Relaxed point defects in BaY2Te4 (Pnma)

Each is one defect in a periodic cell, named by the atoms that it adds and removes. Nearby atoms may have rearranged, and its site needn't be the most stable one. Unless it was free, the lattice is the bulk crystal's, which may come from another functional.

One Te vacancy (Ba12Te47Y24, charge +2), relaxed in r2SCAN:
83
Lattice="0 -13.4507 0 -13.8022 0 0 0 0 -16.278" pbc="T T T"
Te -5.144 -12.33 -15.833
Te -5.141 -7.842 -15.832
Te -5.139 -3.369 -15.833
Te -1.251 -12.328 -15.058
Te -1.249 -7.855 -14.959
Te -1.247 -3.351 -14.959
Y -8.013 -12.329 -14.745
Y -8.008 -7.834 -14.73
Y -8.006 -3.375 -14.731
Y -12.987 -10.102 -14.51
Y -12.993 -5.602 -14.469
Y -12.987 -1.102 -14.511
Te -10.967 -12.331 -13.683
Te -10.977 -7.838 -13.698
Te -10.975 -3.369 -13.704
Ba -3.63 -10.084 -13.569
Ba -3.629 -1.132 -13.568
Ba -3.633 -5.607 -13.504
Te -7.277 -10.082 -12.79
Te -7.277 -5.603 -12.765
Te -7.276 -1.124 -12.79
Te -0.272 -10.169 -11.579
Te -0.352 -5.603 -11.616
Te -0.272 -1.039 -11.578
Ba -10.43 -10.015 -11.039
Ba -10.43 -1.197 -11.038
Ba -10.519 -5.607 -10.913
Te -4.245 -12.331 -10.841
Te -4.078 -7.881 -10.744
Te -4.078 -3.328 -10.744
Y -6.178 -10.048 -9.928
Y -6.066 -5.605 -9.935
Y -6.178 -1.162 -9.929
Y -1.464 -12.329 -9.838
Y -1.117 -7.86 -9.714
Y -1.116 -3.346 -9.713
Te -8.326 -12.329 -9.354
Te -8.173 -7.815 -9.378
Te -8.173 -3.395 -9.379
Te -12.031 -7.928 -8.596
Te -12.029 -3.284 -8.596
Te -1.613 -10.173 -7.668
Te -1.722 -5.604 -7.688
Te -1.613 -1.035 -7.668
Te -5.642 -10.097 -6.937
Te -5.638 -5.606 -6.912
Te -5.642 -1.114 -6.937
Y -12.63 -5.606 -6.645
Y -7.701 -12.33 -6.353
Y -7.701 -7.834 -6.353
Y -7.701 -3.374 -6.354
Y -12.696 -9.854 -6.318
Y -12.696 -1.359 -6.317
Te -9.735 -10.097 -5.547
Te -9.711 -5.604 -5.523
Te -9.735 -1.112 -5.547
Ba -3.308 -12.329 -5.37
Ba -3.297 -7.851 -5.394
Ba -3.3 -3.357 -5.394
Te -13.346 -12.331 -4.693
Te -13.46 -7.69 -4.551
Te -13.465 -3.525 -4.553
Te -6.529 -12.332 -3.528
Te -6.52 -7.854 -3.531
Te -6.521 -3.357 -3.53
Ba -10.183 -12.326 -2.739
Ba -10.183 -7.825 -2.724
Ba -10.183 -3.38 -2.724
Te -2.802 -10.092 -2.633
Te -2.831 -5.605 -2.618
Te -2.801 -1.117 -2.635
Y -0.792 -12.331 -1.805
Y -0.866 -7.839 -1.695
Y -0.866 -3.373 -1.695
Y -5.767 -10.089 -1.589
Y -5.778 -5.606 -1.591
Y -5.767 -1.122 -1.588
Te -12.565 -10.071 -1.253
Te -12.565 -1.141 -1.254
Te -12.578 -5.606 -1.196
Te -8.637 -10.083 -0.482
Te -8.644 -5.604 -0.479
Te -8.637 -1.125 -0.482

One Ba vacancy (Ba11Te48Y24, charge -2), relaxed in r2SCAN:
83
Lattice="0 -13.4507 0 -13.8022 0 0 0 0 -16.278" pbc="T T T"
Te -5.178 -12.333 -15.789
Te -5.172 -7.843 -15.799
Te -5.171 -3.369 -15.799
Te -1.247 -12.33 -15.088
Te -1.25 -7.836 -15.033
Te -1.251 -3.374 -15.034
Y -8.042 -12.33 -14.705
Y -8.035 -7.843 -14.711
Y -8.035 -3.366 -14.71
Y -13.007 -10.094 -14.502
Y -12.998 -5.602 -14.485
Y -13.008 -1.113 -14.503
Te -10.995 -12.331 -13.662
Te -10.991 -7.848 -13.664
Te -10.991 -3.361 -13.664
Ba -3.604 -10.096 -13.538
Ba -3.614 -5.609 -13.523
Ba -3.603 -1.122 -13.538
Te -7.297 -10.082 -12.764
Te -7.293 -5.604 -12.764
Te -7.297 -1.124 -12.765
Te -0.383 -10.092 -11.666
Te -0.384 -1.116 -11.665
Te -0.382 -5.605 -11.645
Ba -10.517 -10.089 -10.894
Ba -10.519 -5.606 -10.901
Ba -10.516 -1.124 -10.895
Te -4.099 -12.333 -10.787
Te -4.088 -7.85 -10.771
Te -4.086 -3.364 -10.769
Y -6.099 -10.094 -9.905
Y -6.086 -5.606 -9.915
Y -6.099 -1.121 -9.906
Y -1.154 -12.329 -9.678
Y -1.129 -7.866 -9.68
Y -1.125 -3.345 -9.678
Te -8.166 -12.331 -9.375
Te -8.161 -7.834 -9.401
Te -8.162 -3.377 -9.402
Te -12.053 -12.333 -8.638
Te -12.044 -7.837 -8.618
Te -12.041 -3.375 -8.616
Te -1.732 -10.1 -7.689
Te -1.732 -1.107 -7.689
Te -1.754 -5.606 -7.639
Te -5.643 -10.088 -6.927
Te -5.618 -5.606 -6.897
Te -5.643 -1.123 -6.928
Y -12.686 -10.105 -6.579
Y -12.673 -5.606 -6.568
Y -12.685 -1.107 -6.577
Y -7.677 -7.866 -6.381
Y -7.679 -3.343 -6.38
Y -7.626 -12.33 -6.334
Te -9.703 -10.08 -5.552
Te -9.701 -1.127 -5.551
Te -9.706 -5.605 -5.534
Ba -3.276 -8.009 -5.363
Ba -3.276 -3.201 -5.361
Te -13.3 -12.331 -4.618
Te -13.407 -7.855 -4.625
Te -13.407 -3.357 -4.625
Te -6.609 -12.333 -3.465
Te -6.517 -7.851 -3.512
Te -6.52 -3.365 -3.512
Ba -10.187 -12.326 -2.784
Ba -10.188 -7.858 -2.778
Ba -10.19 -3.348 -2.778
Te -2.807 -5.606 -2.648
Te -2.818 -10.057 -2.493
Te -2.819 -1.155 -2.492
Y -0.854 -12.333 -1.894
Y -0.813 -7.86 -1.784
Y -0.814 -3.355 -1.785
Y -5.771 -10.108 -1.588
Y -5.751 -5.606 -1.584
Y -5.771 -1.105 -1.588
Te -12.549 -10.094 -1.239
Te -12.537 -5.608 -1.23
Te -12.549 -1.12 -1.24
Te -8.654 -10.079 -0.454
Te -8.639 -5.604 -0.485
Te -8.654 -1.131 -0.455

One Y vacancy (Ba12Te48Y23, charge -3), relaxed in r2SCAN:
83
Lattice="0 -13.4507 0 -13.8022 0 0 0 0 -16.278" pbc="T T T"
Te -5.142 -12.332 -15.754
Te -5.145 -7.858 -15.804
Te -5.147 -3.352 -15.805
Te -1.254 -12.328 -15.06
Te -1.255 -7.848 -15.038
Te -1.257 -3.357 -15.036
Y -8.023 -12.329 -14.702
Y -8.013 -7.857 -14.719
Y -8.014 -3.349 -14.72
Y -12.996 -10.089 -14.501
Y -13.001 -5.601 -14.479
Y -12.997 -1.113 -14.501
Te -10.991 -12.33 -13.664
Te -10.989 -7.848 -13.661
Te -10.99 -3.359 -13.66
Ba -3.624 -10.094 -13.495
Ba -3.623 -5.608 -13.518
Ba -3.621 -1.123 -13.497
Te -7.257 -10.066 -12.785
Te -7.291 -5.602 -12.769
Te -7.259 -1.14 -12.784
Te -0.376 -10.097 -11.659
Te -0.395 -5.603 -11.654
Te -0.379 -1.111 -11.659
Ba -10.446 -10.123 -10.868
Ba -10.498 -5.607 -10.89
Ba -10.447 -1.089 -10.867
Te -4.095 -7.853 -10.771
Te -4.096 -3.361 -10.771
Te -4.063 -12.332 -10.743
Y -6.089 -5.607 -9.901
Y -6.136 -10.153 -9.839
Y -6.135 -1.061 -9.84
Y -1.107 -12.33 -9.674
Y -1.149 -7.865 -9.706
Y -1.149 -3.342 -9.705
Te -8.156 -12.33 -9.402
Te -8.16 -7.835 -9.387
Te -8.16 -3.377 -9.388
Te -12.039 -12.33 -8.597
Te -12.07 -7.84 -8.637
Te -12.07 -3.37 -8.638
Te -1.7 -10.089 -7.654
Te -1.735 -5.603 -7.684
Te -1.701 -1.116 -7.653
Te -5.607 -9.995 -6.913
Te -5.683 -5.606 -6.889
Te -5.607 -1.211 -6.915
Y -12.639 -5.604 -6.569
Y -12.592 -10.073 -6.53
Y -12.59 -1.137 -6.53
Y -7.706 -7.928 -6.345
Y -7.703 -3.277 -6.346
Ba -3.489 -12.332 -5.451
Te -9.768 -9.979 -5.481
Te -9.706 -5.601 -5.532
Te -9.768 -1.23 -5.477
Ba -3.33 -7.845 -5.413
Ba -3.331 -3.361 -5.415
Te -13.43 -12.33 -4.641
Te -13.483 -7.814 -4.634
Te -13.484 -3.393 -4.632
Te -6.501 -12.33 -3.518
Te -6.516 -7.844 -3.482
Te -6.511 -3.368 -3.485
Ba -10.048 -12.327 -2.968
Ba -10.206 -7.839 -2.793
Ba -10.206 -3.365 -2.793
Te -2.809 -10.095 -2.62
Te -2.819 -5.607 -2.599
Te -2.81 -1.117 -2.622
Y -0.789 -12.335 -1.827
Y -0.811 -7.864 -1.8
Y -0.814 -3.35 -1.798
Y -5.782 -10.157 -1.601
Y -5.771 -5.605 -1.564
Y -5.783 -1.053 -1.605
Te -12.534 -10.099 -1.246
Te -12.562 -5.605 -1.223
Te -12.532 -1.116 -1.246
Te -8.654 -10.094 -0.472
Te -8.648 -5.603 -0.464
Te -8.654 -1.112 -0.475

One Y vacancy (Ba12Te48Y23, charge -2, atomic moments summing to 0.6 μB), relaxed in r2SCAN:
83
Lattice="0 -13.4507 0 -13.8022 0 0 0 0 -16.278" pbc="T T T"
Te -5.143 -12.331 -15.76
Te -5.153 -7.866 -15.797
Te -5.152 -3.346 -15.8
Te -1.255 -12.326 -15.059
Te -1.253 -7.848 -15.039
Te -1.254 -3.358 -15.035
Y -8.029 -12.33 -14.719
Y -8.021 -7.859 -14.713
Y -8.021 -3.35 -14.714
Y -12.996 -10.091 -14.506
Y -12.999 -5.602 -14.482
Y -12.997 -1.112 -14.506
Te -10.987 -12.328 -13.658
Te -10.989 -7.851 -13.657
Te -10.989 -3.355 -13.656
Ba -3.612 -10.091 -13.501
Ba -3.623 -5.606 -13.526
Ba -3.612 -1.122 -13.5
Te -7.265 -10.093 -12.766
Te -7.286 -5.604 -12.77
Te -7.264 -1.118 -12.769
Te -0.374 -10.096 -11.656
Te -0.39 -5.605 -11.654
Te -0.376 -1.109 -11.656
Ba -10.491 -10.095 -10.887
Ba -10.507 -5.604 -10.898
Ba -10.486 -1.112 -10.888
Te -4.083 -7.835 -10.774
Te -4.087 -3.367 -10.766
Te -4.066 -12.328 -10.736
Y -6.089 -5.608 -9.902
Y -6.087 -10.103 -9.838
Y -6.093 -1.101 -9.846
Y -1.106 -12.325 -9.682
Y -1.139 -7.861 -9.703
Y -1.141 -3.349 -9.711
Te -8.129 -12.32 -9.477
Te -8.161 -7.837 -9.394
Te -8.163 -3.367 -9.392
Te -12.024 -12.336 -8.59
Te -12.064 -7.84 -8.629
Te -12.069 -3.37 -8.628
Te -1.709 -10.091 -7.654
Te -1.741 -5.601 -7.683
Te -1.724 -1.115 -7.657
Te -5.627 -10.012 -6.902
Te -5.678 -5.609 -6.888
Te -5.614 -1.187 -6.9
Y -12.65 -5.607 -6.569
Y -12.593 -10.067 -6.522
Y -12.602 -1.143 -6.525
Y -7.724 -7.914 -6.344
Y -7.72 -3.3 -6.345
Te -9.766 -9.988 -5.483
Te -9.714 -5.603 -5.531
Te -9.764 -1.23 -5.49
Ba -3.453 -12.321 -5.423
Ba -3.32 -7.843 -5.393
Ba -3.32 -3.366 -5.391
Te -13.436 -12.332 -4.646
Te -13.485 -7.815 -4.633
Te -13.484 -3.395 -4.633
Te -6.504 -12.335 -3.531
Te -6.518 -7.843 -3.486
Te -6.518 -3.374 -3.487
Ba -10.063 -12.329 -2.961
Ba -10.208 -7.843 -2.79
Ba -10.206 -3.369 -2.785
Te -2.81 -10.096 -2.623
Te -2.819 -5.604 -2.598
Te -2.812 -1.117 -2.626
Y -0.788 -12.334 -1.823
Y -0.811 -7.863 -1.795
Y -0.812 -3.349 -1.791
Y -5.779 -10.153 -1.607
Y -5.768 -5.608 -1.56
Y -5.777 -1.059 -1.605
Te -12.534 -10.099 -1.248
Te -12.563 -5.607 -1.224
Te -12.531 -1.116 -1.248
Te -8.651 -10.096 -0.475
Te -8.643 -5.606 -0.456
Te -8.651 -1.114 -0.478

One interstitial Te atom (Ba12Te49Y24, charge -2), loosely relaxed in r2SCAN:
85
Lattice="0 -13.4507 0 -13.8022 0 0 0 0 -16.278" pbc="T T T"
Te -5.077 -3.367 -15.995
Te -5.194 -12.307 -15.873
Te -5.19 -7.873 -15.872
Te -1.243 -12.322 -15.102
Te -1.242 -7.851 -15.099
Te -1.226 -3.361 -15.093
Y -8.109 -12.28 -14.816
Y -8.104 -7.893 -14.818
Y -13.021 -10.086 -14.539
Y -12.974 -5.584 -14.494
Y -12.975 -1.137 -14.493
Y -7.737 -3.363 -14.4
Te -11.053 -12.298 -13.709
Te -11.052 -7.876 -13.715
Ba -3.556 -5.688 -13.7
Te -10.94 -3.362 -13.682
Ba -3.559 -1.042 -13.707
Ba -3.624 -10.093 -13.554
Te -7.28 -10.088 -12.84
Te -7.601 -5.938 -12.717
Te -7.607 -0.79 -12.718
Te -5.376 -3.362 -12.205
Te -0.385 -10.089 -11.689
Te -0.443 -5.554 -11.665
Te -0.444 -1.17 -11.665
Ba -10.457 -10.088 -10.942
Ba -10.571 -5.62 -10.9
Ba -10.572 -1.107 -10.897
Te -4.081 -12.36 -10.827
Te -4.083 -7.823 -10.823
Y -6.105 -10.09 -9.988
Y -6.056 -5.457 -10.027
Y -6.053 -1.269 -10.031
Y -1.143 -12.328 -9.748
Y -1.144 -7.849 -9.747
Y -1.101 -3.362 -9.586
Te -8.134 -12.334 -9.41
Te -8.136 -7.845 -9.409
Te -8.262 -3.362 -9.36
Te -3.979 -3.365 -9.175
Te -12.048 -12.307 -8.646
Te -12.048 -7.872 -8.648
Te -12.035 -3.365 -8.558
Te -1.743 -10.089 -7.691
Te -1.615 -5.744 -7.59
Te -1.613 -0.982 -7.59
Te -5.657 -10.09 -6.953
Te -5.739 -5.701 -6.883
Te -5.742 -1.03 -6.885
Y -12.666 -10.089 -6.6
Y -12.602 -5.632 -6.55
Y -12.601 -1.096 -6.55
Y -7.755 -12.293 -6.406
Y -7.757 -7.884 -6.407
Y -7.697 -3.365 -6.386
Ba -3.326 -3.363 -5.573
Te -9.75 -10.088 -5.483
Te -9.69 -5.607 -5.5
Te -9.69 -1.118 -5.501
Ba -3.334 -12.324 -5.416
Ba -3.333 -7.855 -5.416
Te -13.385 -12.307 -4.629
Te -13.385 -7.872 -4.629
Te -13.383 -3.363 -4.641
Te -6.545 -12.316 -3.553
Te -6.545 -7.868 -3.554
Te -6.526 -3.366 -3.567
Ba -10.188 -12.367 -2.753
Ba -10.188 -7.804 -2.752
Te -2.815 -10.091 -2.65
Te -2.822 -5.609 -2.682
Ba -10.157 -3.362 -2.729
Te -2.821 -1.12 -2.68
Y -0.825 -3.367 -1.855
Y -0.804 -12.345 -1.837
Y -0.806 -7.839 -1.836
Y -5.776 -10.089 -1.639
Y -5.814 -5.613 -1.635
Y -5.813 -1.119 -1.633
Te -12.553 -10.09 -1.276
Te -12.557 -5.596 -1.251
Te -12.558 -1.134 -1.249
Te -8.68 -10.088 -0.592
Te -8.622 -5.535 -0.435
Te -8.62 -1.192 -0.433

One interstitial Te atom (Ba12Te49Y24, charge -1, atomic moments summing to 0.6 μB), loosely relaxed in r2SCAN:
85
Lattice="0 -13.4507 0 -13.8022 0 0 0 0 -16.278" pbc="T T T"
Te -5.206 -12.304 -15.869
Te -5.205 -7.877 -15.869
Te -5.153 -3.366 -15.923
Te -1.245 -12.305 -15.095
Te -1.244 -7.87 -15.094
Te -1.25 -3.362 -15.088
Y -8.102 -12.29 -14.792
Y -8.102 -7.886 -14.792
Y -7.948 -3.362 -14.61
Y -13.002 -10.087 -14.526
Y -12.996 -5.598 -14.508
Y -12.996 -1.123 -14.506
Te -11.038 -12.312 -13.686
Te -11.04 -7.863 -13.688
Ba -3.562 -5.714 -13.73
Te -10.994 -3.363 -13.684
Ba -3.563 -1.019 -13.735
Ba -3.624 -10.092 -13.551
Te -7.288 -10.088 -12.827
Te -7.54 -5.79 -12.779
Te -7.542 -0.933 -12.776
Te -5.12 -3.364 -11.993
Te -0.39 -10.089 -11.682
Te -0.44 -5.561 -11.667
Te -0.44 -1.167 -11.667
Ba -10.477 -10.09 -10.927
Ba -10.547 -5.615 -10.908
Ba -10.546 -1.111 -10.907
Te -4.085 -12.373 -10.831
Te -4.085 -7.811 -10.828
Y -6.094 -10.09 -9.981
Y -6.067 -5.501 -9.992
Y -6.067 -1.226 -9.993
Y -1.14 -12.33 -9.742
Y -1.141 -7.846 -9.741
Y -1.021 -3.363 -9.602
Te -8.135 -12.337 -9.421
Te -8.136 -7.839 -9.425
Te -8.229 -3.364 -9.36
Te -3.969 -3.364 -9.226
Te -12.05 -12.319 -8.642
Te -12.05 -7.86 -8.646
Te -11.995 -3.364 -8.55
Te -1.751 -10.088 -7.696
Te -1.628 -5.706 -7.595
Te -1.627 -1.021 -7.597
Te -5.652 -10.09 -6.953
Te -5.718 -5.681 -6.876
Te -5.72 -1.046 -6.877
Y -12.67 -10.089 -6.606
Y -12.608 -5.634 -6.543
Y -12.608 -1.094 -6.542
Y -7.743 -12.3 -6.408
Y -7.744 -7.876 -6.411
Y -7.697 -3.364 -6.376
Te -9.743 -10.088 -5.518
Te -9.69 -5.608 -5.511
Ba -3.309 -3.363 -5.494
Te -9.69 -1.117 -5.51
Ba -3.322 -12.324 -5.412
Ba -3.322 -7.855 -5.412
Te -13.398 -12.304 -4.632
Te -13.397 -7.875 -4.632
Te -13.393 -3.364 -4.639
Te -6.544 -12.32 -3.557
Te -6.547 -7.864 -3.556
Te -6.526 -3.366 -3.553
Ba -10.202 -12.347 -2.78
Ba -10.202 -7.826 -2.78
Ba -10.191 -3.36 -2.753
Te -2.83 -5.608 -2.659
Te -2.829 -1.122 -2.656
Te -2.824 -10.089 -2.646
Y -0.809 -12.338 -1.831
Y -0.811 -7.846 -1.83
Y -0.82 -3.368 -1.838
Y -5.791 -10.09 -1.642
Y -5.812 -5.616 -1.63
Y -5.811 -1.115 -1.629
Te -12.557 -10.09 -1.269
Te -12.56 -5.603 -1.258
Te -12.559 -1.13 -1.257
Te -8.687 -10.089 -0.567
Te -8.658 -5.573 -0.481
Te -8.656 -1.153 -0.482

One interstitial Ba atom (Ba13Te48Y24, charge +2), loosely relaxed in r2SCAN:
85
Lattice="0 -13.4507 0 -13.8022 0 0 0 0 -16.278" pbc="T T T"
Te -5.185 -12.334 -15.836
Te -5.183 -7.844 -15.836
Te -5.03 -3.363 -15.844
Te -1.333 -12.265 -15.042
Te -1.333 -7.907 -15.039
Te -1.106 -3.36 -15.024
Y -8.037 -12.299 -14.706
Y -8.035 -7.877 -14.705
Y -13 -10.084 -14.468
Y -7.741 -3.362 -14.529
Y -13.134 -5.798 -14.321
Y -13.135 -0.92 -14.322
Te -10.989 -12.324 -13.63
Te -10.987 -7.85 -13.627
Ba -3.685 -10.09 -13.506
Ba -3.608 -5.618 -13.503
Ba -3.61 -1.113 -13.503
Te -10.961 -3.364 -13.194
Te -7.309 -10.088 -12.757
Te -7.243 -5.687 -12.733
Te -7.243 -1.035 -12.734
Te -0.406 -10.089 -11.648
Te -0.438 -5.611 -11.583
Te -0.437 -1.113 -11.584
Te -4.088 -12.321 -10.75
Ba -10.523 -10.088 -10.85
Te -4.088 -7.858 -10.751
Te -4.099 -3.364 -10.764
Ba -10.5 -5.672 -10.723
Ba -10.5 -1.056 -10.723
Y -6.083 -10.088 -9.917
Y -6.061 -5.625 -9.9
Y -6.062 -1.102 -9.901
Y -1.164 -12.291 -9.679
Y -1.164 -7.886 -9.679
Y -1.185 -3.362 -9.655
Te -8.134 -12.306 -9.375
Te -8.135 -7.869 -9.374
Te -8.123 -3.364 -9.438
Te -12.103 -12.299 -8.576
Te -12.104 -7.879 -8.575
Te -12.111 -3.364 -8.586
Te -1.796 -5.616 -7.659
Te -1.797 -1.108 -7.659
Te -1.771 -10.088 -7.632
Te -5.638 -10.087 -6.9
Te -5.651 -5.63 -6.892
Te -5.655 -1.099 -6.893
Y -12.742 -5.624 -6.576
Y -12.742 -1.104 -6.578
Y -12.703 -10.088 -6.521
Y -7.649 -3.365 -6.468
Y -7.706 -12.286 -6.368
Y -7.707 -7.888 -6.367
Te -9.726 -5.643 -5.709
Te -9.725 -1.08 -5.715
Te -9.737 -10.086 -5.509
Ba -3.327 -12.33 -5.405
Ba -3.324 -7.845 -5.405
Ba -3.322 -3.362 -5.414
Te -13.463 -12.336 -4.606
Te -13.465 -7.841 -4.604
Te -13.429 -3.363 -4.608
Te -6.533 -3.364 -3.563
Te -6.585 -12.347 -3.51
Te -6.584 -7.832 -3.509
Ba -10.11 -3.355 -3.312
Ba -10.223 -12.336 -2.781
Ba -10.221 -7.83 -2.779
Te -2.936 -10.09 -2.664
Te -2.836 -5.61 -2.66
Te -2.835 -1.117 -2.66
Y -0.925 -12.233 -1.814
Y -0.926 -7.947 -1.81
Y -0.918 -3.365 -1.815
Y -5.863 -10.088 -1.574
Y -5.742 -5.611 -1.618
Y -5.74 -1.115 -1.62
Te -12.7 -5.765 -1.259
Te -12.7 -0.964 -1.26
Te -12.598 -10.09 -1.232
Te -8.726 -10.087 -0.465
Te -8.582 -5.556 -0.461
Te -8.579 -1.169 -0.464
Ba -11.009 -3.364 -0.007

One interstitial Y atom (Ba12Te48Y25, charge +3), relaxed in r2SCAN:
85
Lattice="0 -13.4507 0 -13.8022 0 0 0 0 -16.278" pbc="T T T"
Y -2.93 -1.116 -16.248
Te -5.131 -12.484 -15.826
Te -5.098 -7.845 -15.792
Te -5.128 -3.205 -15.826
Te -1.266 -12.365 -15.085
Te -1.267 -3.321 -15.088
Te -1.261 -7.844 -15.042
Y -8.058 -12.343 -14.655
Y -7.971 -7.843 -14.7
Y -8.057 -3.346 -14.655
Y -12.966 -10.015 -14.459
Y -12.966 -5.671 -14.458
Y -12.896 -1.117 -14.488
Te -10.997 -12.308 -13.662
Te -10.949 -7.844 -13.672
Te -10.997 -3.381 -13.662
Ba -3.632 -10.107 -13.465
Ba -3.634 -5.59 -13.463
Ba -3.68 -1.131 -12.905
Te -7.241 -10.111 -12.774
Te -7.238 -5.575 -12.772
Te -7.27 -1.118 -12.709
Te -0.407 -10.116 -11.688
Te -0.406 -5.574 -11.687
Te -0.368 -1.121 -11.662
Ba -10.512 -10.081 -10.895
Ba -10.509 -5.612 -10.895
Ba -10.506 -1.12 -10.872
Te -4.099 -7.847 -10.755
Te -4.103 -12.287 -10.543
Te -4.102 -3.407 -10.534
Y -6.128 -10.049 -9.891
Y -6.129 -5.643 -9.891
Y -6.174 -1.12 -9.788
Y -1.09 -12.325 -9.681
Y -1.14 -7.845 -9.747
Y -1.088 -3.366 -9.678
Te -8.178 -12.306 -9.38
Te -8.194 -7.845 -9.372
Te -8.178 -3.383 -9.379
Te -12.07 -7.846 -8.658
Te -12.03 -12.311 -8.617
Te -12.027 -3.383 -8.616
Te -1.72 -10.061 -7.69
Te -1.719 -5.63 -7.689
Te -1.71 -1.119 -7.659
Te -5.676 -10.066 -6.89
Te -5.677 -5.627 -6.889
Te -5.685 -1.12 -6.819
Y -12.655 -10.047 -6.593
Y -12.654 -5.645 -6.593
Y -12.619 -1.121 -6.621
Y -7.753 -12.304 -6.375
Y -7.733 -7.846 -6.353
Y -7.752 -3.386 -6.374
Ba -3.308 -12.267 -5.513
Te -9.728 -10.074 -5.506
Te -9.726 -5.614 -5.509
Ba -3.308 -3.424 -5.514
Te -9.709 -1.119 -5.5
Ba -3.277 -7.845 -5.417
Te -13.409 -12.332 -4.694
Te -13.412 -3.36 -4.695
Te -13.396 -7.846 -4.613
Te -6.528 -12.24 -3.542
Te -6.491 -7.846 -3.503
Te -6.524 -3.453 -3.54
Ba -10.193 -12.309 -2.772
Ba -10.194 -3.378 -2.774
Te -2.832 -1.122 -2.808
Ba -10.116 -7.842 -2.743
Te -2.792 -10.096 -2.632
Te -2.792 -5.598 -2.632
Y -0.65 -12.168 -1.94
Y -0.652 -3.527 -1.941
Y -0.799 -7.847 -1.8
Y -6.104 -1.12 -1.746
Y -5.73 -10.047 -1.579
Y -5.729 -5.644 -1.578
Te -12.619 -1.121 -1.269
Te -12.484 -10.047 -1.196
Te -12.484 -5.647 -1.195
Te -8.572 -10.118 -0.439
Te -8.572 -5.57 -0.441
Te -8.78 -1.119 -0.422

One interstitial Y atom (Ba12Te48Y25, charge +2, atomic moments summing to 0.6 μB), relaxed in r2SCAN:
85
Lattice="0 -13.4507 0 -13.8022 0 0 0 0 -16.278" pbc="T T T"
Y -3.007 -1.117 -16.25
Te -5.149 -12.427 -15.781
Te -5.117 -7.846 -15.797
Te -5.148 -3.266 -15.783
Te -1.26 -12.352 -15.107
Te -1.255 -7.843 -15.051
Te -1.264 -3.336 -15.107
Y -8.056 -12.35 -14.668
Y -7.982 -7.844 -14.697
Y -8.056 -3.339 -14.67
Y -12.98 -10.039 -14.479
Y -12.981 -5.643 -14.476
Y -12.953 -1.117 -14.493
Te -11.001 -12.318 -13.679
Te -10.965 -7.843 -13.697
Te -10.999 -3.372 -13.679
Ba -3.639 -10.086 -13.471
Ba -3.638 -5.613 -13.47
Ba -3.679 -1.128 -12.926
Te -7.27 -10.105 -12.766
Te -7.268 -5.58 -12.765
Te -7.273 -1.119 -12.715
Te -0.409 -10.116 -11.688
Te -0.408 -5.572 -11.686
Te -0.377 -1.12 -11.654
Ba -10.512 -10.095 -10.903
Ba -10.508 -5.598 -10.903
Ba -10.506 -1.121 -10.879
Te -4.104 -7.847 -10.75
Te -4.105 -12.286 -10.553
Te -4.104 -3.408 -10.545
Y -6.133 -10.05 -9.9
Y -6.134 -5.643 -9.899
Y -1.142 -7.845 -9.751
Y -6.171 -1.12 -9.806
Y -1.095 -12.322 -9.681
Y -1.093 -3.368 -9.678
Te -8.173 -12.31 -9.368
Te -8.195 -7.845 -9.367
Te -8.172 -3.379 -9.366
Te -12.07 -7.846 -8.661
Te -12.036 -12.316 -8.622
Te -12.034 -3.378 -8.621
Te -1.723 -10.063 -7.689
Te -1.723 -5.627 -7.688
Te -1.715 -1.119 -7.66
Te -5.668 -10.07 -6.899
Te -5.669 -5.623 -6.898
Te -5.678 -1.121 -6.839
Y -12.65 -10.052 -6.596
Y -12.65 -5.64 -6.595
Y -12.626 -1.121 -6.616
Y -7.739 -12.308 -6.352
Y -7.739 -3.382 -6.352
Y -7.72 -7.846 -6.343
Ba -3.312 -12.281 -5.485
Te -9.723 -10.073 -5.508
Te -9.723 -5.617 -5.509
Ba -3.312 -3.409 -5.486
Te -9.711 -1.118 -5.506
Ba -3.282 -7.846 -5.408
Te -13.388 -12.326 -4.698
Te -13.387 -3.367 -4.697
Te -13.392 -7.846 -4.62
Te -6.525 -12.255 -3.529
Te -6.487 -7.847 -3.493
Te -6.526 -3.441 -3.529
Ba -10.162 -12.319 -2.761
Ba -10.164 -3.365 -2.762
Te -2.757 -1.122 -2.848
Ba -10.124 -7.841 -2.736
Te -2.794 -10.095 -2.614
Te -2.794 -5.597 -2.615
Y -0.672 -12.21 -1.941
Y -0.675 -3.483 -1.94
Y -0.794 -7.846 -1.8
Y -5.952 -1.122 -1.697
Y -5.738 -10.071 -1.568
Y -5.737 -5.622 -1.567
Te -12.495 -10.06 -1.213
Te -12.496 -5.632 -1.212
Te -12.601 -1.121 -1.248
Te -8.585 -10.11 -0.434
Te -8.585 -5.579 -0.436
Te -8.716 -1.118 -0.434
